Relaxed structures from a DFT study of these cases:
- MoOF4 adsorbed on amorphous MoO3 with 4.1 OH per nm² (a model of molybdenum's native oxide)
- the reaction O-H* + MoOF4 → O-MoOF3* + HF on amorphous MoO3 with 4.1 OH per nm² (a model of molybdenum's native oxide)
- the reaction O-H* + MoOF4 → O-MoF4(OH)* on amorphous MoO3 with 4.1 OH per nm² (a model of molybdenum's native oxide)
- the reaction MoOF4 → MoOF3* + F* on amorphous MoO3 with 4.1 OH per nm² (a model of molybdenum's native oxide)

They can include metastable forms and reference structures, such as a clean host or a free molecule. Learned potentials proposed many of the starting structures, and made any amorphous part.

A slab (F4H6Mo25O76), relaxed in r2SCAN+rVV10 with the first 43 atoms held:
111
Lattice="13 0 0 -6.5 11.2583 0 0 0 30" pbc="T T F"
O -2.151 4.494 6
O -0.95 9.185 7.229
O 8.567 1.091 7.396
Mo -2.117 4.834 7.626
O -1.539 6.527 7.747
O 6.435 5.624 7.984
O 9.152 5.327 8.115
O -0.499 4.087 8.322
O 10.257 3.019 8.43
O 5.813 8.746 8.506
O 2.169 2.164 8.592
O 3.189 4.625 8.637
Mo -1.074 8.255 8.609
O 0.763 7.199 8.722
Mo 8.963 1.84 8.828
O 2.924 8.847 8.979
O 7.749 3.328 9.081
Mo 7.602 5.463 9.164
O -2.623 8.65 9.317
O 4.824 2.537 9.488
Mo 2.947 3.269 9.6
O 0.022 9.267 9.84
O 9.829 0.616 9.915
O -0.38 1.605 9.937
O 7.693 7.056 9.885
Mo 1.635 8.255 9.87
Mo -0.291 3.282 9.985
O -5.095 9.765 10.029
O 7.378 1.193 10.089
Mo 6.277 8.704 10.109
O -2.503 11.09 10.23
Mo 6.331 2.698 10.397
O 1.331 3.843 10.587
O 6.424 4.612 10.554
O -1.199 6.78 10.633
O 5.244 7.024 10.683
O 5.21 9.742 10.908
Mo -3.538 9.984 10.949
O 9.081 5.018 10.977
O -1.529 3.874 11.064
O 2.178 7.141 11.236
O 3.85 4.557 11.278
O 2.118 9.838 11.312
O 3.029 2.048 11.447
Mo 9.024 0.252 11.624
O 9.062 2.453 11.707
Mo 4.903 5.765 11.884
O -2.707 8.591 11.979
O 5.97 2.447 12.055
Mo 9.672 4.039 12.281
Mo -1.505 7.233 12.258
O 7.16 8.255 12.336
O -4.086 10.896 12.35
O 10.317 0.197 12.674
O 7.531 0.509 12.842
O 0.16 7.755 12.767
O -2.125 5.742 12.934
O 0.846 2.013 13.046
Mo 2.745 1.693 13.132
O 6.131 5.128 13.084
O 3.922 6.679 13.073
Mo 1.958 7.113 13.218
O 11.101 3.071 13.467
O 4.572 0.724 13.594
O 8.63 4.41 13.633
O 3.33 3.084 13.87
O 1.498 5.648 13.903
Mo 6.284 1.174 13.979
Mo 7.088 8.387 14.069
Mo -0.537 2.264 14.269
O -1.881 7.978 14.448
O 2.226 8.276 14.445
O 6.558 2.869 14.617
O 5.697 9.338 14.56
O -4.471 9.104 14.748
O 2.197 0.744 14.898
Mo 6.694 4.758 14.898
O 7.099 6.735 14.852
H -2.227 10.684 14.911
O 11.968 0.756 15.001
H 2.845 9.583 15.108
O 6.581 0.249 15.343
O 0.051 3.299 15.483
O 3.334 10.381 15.462
O 5.265 4.933 15.726
H -0.83 4.703 15.842
O -2.435 10.344 15.804
O -1.582 5.321 16.021
H 8.47 6.873 16.001
Mo -2.459 8.334 16.032
O 10.097 2.956 16.248
O 7.946 4.662 16.228
Mo 4.943 10.362 16.31
O -3.632 6.802 16.389
Mo -4.337 11.05 16.416
O -6.064 10.627 16.598
Mo 9.854 4.566 16.678
O -1.176 8.056 17.052
O 4.941 8.874 17.072
O -3.789 9.306 17.377
O 2.495 0.903 17.612
O 11.119 0.267 17.682
H -4.445 8.854 17.919
O 9.931 4.558 18.395
F -0.178 2.12 18.456
H 10.197 3.242 19.064
F 6.573 11.023 19.308
Mo 11.67 1.003 19.386
O 10.432 2.295 19.37
F 4.096 11.002 20.188
F -0.638 1.488 21.014

A slab (F3H5Mo25O76), relaxed in r2SCAN+rVV10 with the first 43 atoms held:
109
Lattice="13 0 0 -6.5 11.2583 0 0 0 30" pbc="T T F"
O -2.151 4.494 6
O -0.95 9.185 7.229
O 8.567 1.091 7.396
Mo -2.117 4.834 7.626
O -1.539 6.527 7.747
O 6.435 5.624 7.984
O 9.152 5.327 8.115
O -0.499 4.087 8.322
O 10.257 3.019 8.43
O 5.813 8.746 8.506
O 2.169 2.164 8.592
O 3.189 4.625 8.637
Mo -1.074 8.255 8.609
O 0.763 7.199 8.722
Mo 8.963 1.84 8.828
O 2.924 8.847 8.979
O 7.749 3.328 9.081
Mo 7.602 5.463 9.164
O -2.623 8.65 9.317
O 4.824 2.537 9.488
Mo 2.947 3.269 9.6
O 0.022 9.267 9.84
O 9.829 0.616 9.915
O -0.38 1.605 9.937
O 7.693 7.056 9.885
Mo 1.635 8.255 9.87
Mo -0.291 3.282 9.985
O -5.095 9.765 10.029
O 7.378 1.193 10.089
Mo 6.277 8.704 10.109
O -2.503 11.09 10.23
Mo 6.331 2.698 10.397
O 1.331 3.843 10.587
O 6.424 4.612 10.554
O -1.199 6.78 10.633
O 5.244 7.024 10.683
O 5.21 9.742 10.908
Mo -3.538 9.984 10.949
O 9.081 5.018 10.977
O -1.529 3.874 11.064
O 2.178 7.141 11.236
O 3.85 4.557 11.278
O 2.118 9.838 11.312
O 3.027 2.049 11.46
Mo 9.027 0.251 11.624
O 9.078 2.448 11.706
Mo 4.911 5.761 11.882
O -2.692 8.603 11.989
O 5.969 2.44 12.054
Mo 9.663 4.041 12.285
Mo -1.505 7.229 12.259
O -4.096 10.896 12.346
O 7.132 8.253 12.354
O 10.327 0.197 12.667
O 7.537 0.51 12.846
O 0.158 7.719 12.788
O -2.149 5.749 12.943
Mo 2.754 1.681 13.141
O 0.849 2.046 13.055
O 6.129 5.118 13.084
O 3.931 6.676 13.07
Mo 1.95 7.015 13.204
O 11.099 3.115 13.509
O 4.563 0.696 13.588
O 8.597 4.386 13.617
O 1.511 5.473 13.7
O 3.352 3.059 13.89
Mo 6.274 1.151 13.98
Mo 7.08 8.365 14.09
Mo -0.515 2.328 14.276
O -1.876 7.954 14.475
O 2.192 8.058 14.543
O 6.527 2.842 14.625
O 5.697 9.308 14.627
O -4.474 9.095 14.742
O 2.178 0.728 14.908
Mo 6.682 4.731 14.903
O 7.13 6.708 14.853
O 11.963 0.821 14.979
H -2.227 10.648 14.955
H 2.869 9.429 15.054
O 6.569 0.217 15.339
O 3.328 10.275 15.326
O 0.086 3.356 15.506
O 5.243 4.939 15.708
O -2.457 10.307 15.841
H 8.538 6.74 15.902
Mo -2.477 8.295 16.052
O 7.911 4.624 16.235
F 0.866 5.96 16.291
Mo 4.872 10.407 16.286
O -3.592 6.701 16.362
Mo -4.377 11.018 16.416
O 9.969 2.858 16.624
O -6.114 10.657 16.625
O -1.531 5.124 16.82
Mo 9.726 4.509 17.018
O -1.209 8.003 17.089
H 10.618 1.37 17.202
O 4.862 9.039 17.24
O -3.864 9.232 17.357
O 10.88 0.45 17.463
F 1.887 3.882 17.461
Mo 0.229 4.69 17.469
O 2.488 0.84 17.631
H -4.544 8.747 17.837
F -0.494 3.078 18.076
O 9.427 4.557 18.662
O 0.255 5.531 18.897

A slab (F4H6Mo25O76), relaxed in r2SCAN+rVV10 with the first 43 atoms held:
111
Lattice="13 0 0 -6.5 11.2583 0 0 0 30" pbc="T T F"
O -2.15 4.494 6
O -0.95 9.185 7.228
O 8.567 1.091 7.396
Mo -2.117 4.834 7.626
O -1.539 6.527 7.747
O 6.435 5.624 7.984
O 9.152 5.327 8.115
O -0.499 4.086 8.322
O 10.257 3.019 8.43
O 5.812 8.746 8.506
O 2.169 2.164 8.592
O 3.189 4.625 8.637
Mo -1.074 8.255 8.609
O 0.763 7.199 8.722
Mo 8.962 1.84 8.828
O 2.924 8.847 8.979
O 7.749 3.328 9.081
Mo 7.602 5.463 9.164
O -2.623 8.65 9.317
O 4.824 2.537 9.488
Mo 2.947 3.269 9.6
O 0.022 9.267 9.84
O 9.829 0.616 9.915
O -0.38 1.605 9.936
O 7.693 7.056 9.885
Mo 1.635 8.255 9.87
Mo -0.29 3.282 9.985
O -5.095 9.765 10.029
O 7.378 1.193 10.089
Mo 6.277 8.704 10.109
O -2.503 11.09 10.23
Mo 6.331 2.698 10.397
O 1.331 3.843 10.587
O 6.424 4.612 10.554
O -1.199 6.78 10.633
O 5.244 7.024 10.683
O 5.21 9.742 10.908
Mo -3.538 9.984 10.949
O 9.081 5.018 10.977
O -1.529 3.874 11.064
O 2.178 7.141 11.236
O 3.85 4.557 11.278
O 2.118 9.838 11.312
O 3.027 2.056 11.428
Mo 9.028 0.249 11.623
O 9.074 2.445 11.709
Mo 4.906 5.76 11.892
O -2.721 8.574 11.982
O 5.995 2.449 12.057
Mo 9.679 4.038 12.273
Mo -1.512 7.224 12.262
O -4.094 10.9 12.336
O 7.035 8.335 12.469
O 10.311 0.185 12.688
O 0.15 7.763 12.773
O 7.533 0.475 12.857
O -2.112 5.712 12.917
O 0.833 2.007 13.007
Mo 2.754 1.714 13.115
O 6.101 5.057 13.08
O 3.923 6.683 13.073
Mo 1.972 7.169 13.217
O 4.568 0.831 13.494
O 11.102 3.067 13.478
O 8.629 4.399 13.621
O 3.258 3.138 13.848
Mo 6.265 1.158 13.953
O 1.519 5.749 13.994
Mo -0.519 2.26 14.236
Mo 7.055 8.375 14.206
O 2.287 8.404 14.36
O -1.93 7.879 14.469
O 6.673 2.795 14.589
O 7.076 6.657 14.81
O -4.478 9.108 14.805
O 2.246 0.735 14.868
O 12.002 0.716 14.935
Mo 6.769 4.732 14.886
O 5.704 9.284 14.89
H 2.991 9.557 15.124
O 6.409 0.181 15.344
O 0.079 3.262 15.472
O 3.415 10.304 15.649
O 5.333 4.746 15.723
H -0.812 4.73 15.846
H -1.487 10.737 15.77
O -2.36 10.276 15.872
O -1.569 5.328 16.037
Mo -2.431 8.297 16.066
O 8.006 4.609 16.235
O 10.213 2.905 16.392
Mo 5.011 10.59 16.442
Mo -4.235 11.06 16.395
O -3.585 6.769 16.51
F 4.595 7.082 16.602
H 8.484 6.948 16.737
O -5.99 10.803 16.689
Mo 9.891 4.563 16.755
O -1.081 8.075 17.012
H 10.724 1.65 17.057
O 11.061 0.765 17.438
F 6.991 7.574 17.431
O -3.839 9.266 17.366
O 2.736 0.915 17.545
O 5.042 9.367 17.648
H -4.636 8.799 17.663
Mo 5.288 7.214 18.312
O 9.941 4.669 18.425
O 5.587 5.618 18.64
F 3.624 7.441 19.027
F 6.075 8.045 19.751
